Relaxed structures: Zn0.8125Mg0.1875Se/Zn0.4375Cd0.5625S0.4375Se0.5625 on InP(001)

Each layer is strained to the substrate's lattice, and an alloy is one quasirandom cell.

Bulk Zn0.4375Cd0.5625S0.4375Se0.5625, strained in its (001) plane (9 Cd, 7 S, 9 Se and 7 Zn atoms), relaxed in r2SCAN+rVV10:
32
Lattice="8.3226 0 0 0 8.3226 0 0 0 11.2985" pbc="T T T"
Zn 0.052 4.19 0.522
Cd 4.098 4.144 0.588
Cd 0.036 8.285 0.612
Cd 4.107 0.004 0.703
Se 6.373 4.138 1.942
S 6.27 0.028 2.032
Se 1.934 4.273 2.091
S 2.032 8.221 2.173
Cd 1.967 2.051 3.536
Zn 2.003 6.297 3.491
Cd 6.332 6.281 3.494
Cd 6.401 2.045 3.562
Se 4.051 6.28 4.82
Se 4.174 2.046 4.953
Se 0.131 6.269 5.076
S 0.033 2.058 5.197
Zn 0.056 4.12 6.374
Cd 4.119 4.21 6.412
Zn 0.095 0.042 6.452
Cd 4.051 8.277 6.54
Se 6.368 4.25 7.769
Se 6.376 8.228 7.811
S 1.917 0.017 7.945
Se 1.963 4.141 7.9
Zn 2.01 2.033 9.224
Zn 6.383 6.223 9.197
Zn 1.949 6.286 9.151
Cd 6.277 2.092 9.28
Se 4.153 6.274 10.334
S 4.006 2.038 10.467
S 0.018 6.15 10.506
S 0.136 2.17 10.622

A superlattice of the two layers (15 Cd, 5 Mg, 10 S, 38 Se and 28 Zn atoms), relaxed in r2SCAN:
96
Lattice="8.3226 0 0 0 8.3226 0 0 0 33.3618" pbc="T T T"
Zn 4.132 0.009 0.72
Zn 0.028 0.065 0.705
Zn 0.031 4.112 0.72
Mg 4.133 4.172 0.73
Se 6.253 0.051 1.999
Se 2.068 0.009 2.084
Se 6.305 4.115 2.066
Se 2.019 4.157 2.152
Zn 6.266 2.057 3.408
Zn 2.05 6.268 3.447
Mg 6.279 6.268 3.433
Zn 2.06 2.057 3.453
Se 4.173 2.026 4.742
Se 8.316 2.074 4.806
Se 4.113 6.299 4.778
Se 0.059 6.244 4.864
Zn 4.151 0.012 6.148
Zn 0.019 0.013 6.16
Zn 0.02 4.142 6.173
Mg 4.155 4.155 6.158
Se 2.08 0.003 7.493
Se 6.303 4.164 7.546
Se 6.252 8.322 7.472
Se 2.032 4.16 7.567
Zn 2.062 2.054 8.841
Zn 6.27 2.053 8.837
Zn 6.269 6.272 8.846
Zn 2.057 6.271 8.867
Se 4.161 2.015 10.129
Se 0.01 2.069 10.195
Se 4.168 6.315 10.161
Se 8.32 6.257 10.226
Zn 0.017 4.145 11.54
Mg 4.162 4.148 11.514
Zn 0.012 0.022 11.555
Zn 4.151 0.023 11.554
Se 2.071 0.005 12.913
Se 6.252 0.063 12.877
Se 6.298 4.098 12.89
Se 2.036 4.158 12.921
Zn 2.058 2.083 14.263
Zn 6.269 2.077 14.276
Zn 2.06 6.24 14.253
Mg 6.257 6.241 14.263
Se 4.151 2.052 15.565
Se 0.018 2.161 15.642
Se 4.097 6.267 15.596
Se 0.06 6.166 15.653
Cd 4.124 4.149 17.145
Zn 0.031 4.172 17.058
Cd 0.029 8.322 17.148
Cd 4.117 0.006 17.24
Se 6.384 4.141 18.505
S 6.27 0.018 18.578
Se 1.931 4.242 18.605
S 2.034 8.23 18.693
Zn 1.999 6.289 19.988
Cd 6.336 6.283 20.041
Cd 1.975 2.044 20.074
Cd 6.391 2.035 20.095
Se 4.038 6.27 21.329
Se 4.172 2.036 21.489
Se 0.145 6.268 21.591
S 0.03 2.049 21.713
Zn 0.057 4.117 22.865
Cd 4.114 4.209 22.925
Zn 0.092 0.037 22.964
Cd 4.046 8.257 23.054
Se 6.373 4.247 24.261
Se 6.376 8.224 24.312
S 1.91 0.012 24.448
Se 1.953 4.132 24.399
Zn 1.939 6.277 25.633
Zn 2.004 2.027 25.718
Zn 6.387 6.216 25.683
Cd 6.284 2.093 25.769
Se 4.15 6.269 26.79
S 4.005 2.032 26.937
S 0.017 6.146 26.994
S 0.138 2.166 27.124
Cd 4.083 4.145 28.332
Zn 0.061 4.193 28.31
Cd 0.032 8.275 28.402
Cd 4.101 8.312 28.45
Se 6.352 4.146 29.682
S 6.248 0.021 29.79
Se 1.954 4.3 29.868
S 2.046 8.206 29.939
Cd 6.27 6.273 31.24
Cd 1.99 2.053 31.259
Cd 6.349 2.057 31.288
Zn 2.044 6.315 31.295
Se 4.156 2.036 32.731
Se 4.063 6.306 32.69
Se 0.089 6.254 32.78
S 0.019 2.087 32.851
